Relaxed crystal structures

GaAlS3 (Cc), relaxed in r2SCANh:
{"group": "Cc", "cell": {"a": 11.264, "b": 6.469, "c": 7.031, "beta": 121.33}, "sites": [["Ga", "4a", 0, 0.0996, 0], ["Al", "4a", 0.1583, 0.4325, 0.4884], ["S", "4a", 0.1265, 0.0903, 0.3841], ["S", "4a", 0.2933, 0.4214, 0.87], ["S", "4a", 0.4591, 0.0889, 0.3565]]}

NaAlS2 (Pna21), relaxed in r2SCANh:
{"group": "Pna2_1", "cell": {"a": 6.477, "b": 8.936, "c": 6.307}, "sites": [["Na", "4a", 0.0586, 0.6206, 0.99], ["Al", "4a", 0.0626, 0.1259, 0.0178], ["S", "4a", 0.0322, 0.0925, 0.371], ["S", "4a", 0.1026, 0.6616, 0.4282]]}

Li5AlS4 (P21/m), relaxed in r2SCANh:
{"group": "P2_1/m", "cell": {"a": 6.855, "b": 7.778, "c": 6.221, "beta": 89.29}, "sites": [["Al", "2e", 0.8263, 0.25, 0.6321], ["S", "2e", 0.8249, 0.25, 0.269], ["S", "2e", 0.1327, 0.25, 0.7519], ["S", "4f", 0.67, 0.015, 0.7568], ["Li", "4f", 0.3343, 0.0154, 0.6458], ["Li", "2e", 0.1654, 0.25, 0.3447], ["Li", "2a", 0, 0, 0], ["Li", "2e", 0.5355, 0.25, 0.0155]]}

LiAlS2 (I-42d), relaxed in r2SCANh:
{"group": "I-42d", "cell": {"a": 9.103, "c": 7.772}, "sites": [["Li", "8d", 0.4176, 0.25, 0.125], ["Al", "8d", 0.0709, 0.25, 0.125], ["S", "16e", 0.2345, 0.0597, 0.1208]]}
